Relaxed crystal structures

Hf4InN (P2/m), relaxed in PBEsol:
{"group": "P2/m", "cell": {"a": 5.38, "b": 3.197, "c": 12.901, "beta": 98.36}, "sites": [["Hf", "1a", 0, 0, 0], ["Hf", "1e", 0.5, 0.5, 0], ["Hf", "2m", 0.1342, 0, 0.3986], ["Hf", "2m", 0.4381, 0, 0.211], ["Hf", "2n", 0.0729, 0.5, 0.8039], ["In", "2n", 0.3526, 0.5, 0.5992], ["N", "2m", 0.2918, 0, 0.8987]]}

Mn (Fm-3m), no spin, relaxed in r2SCAN:
{"group": "Fm-3m", "cell": {"a": 3.471}, "sites": [["Mn", "4a", 0, 0, 0]]}
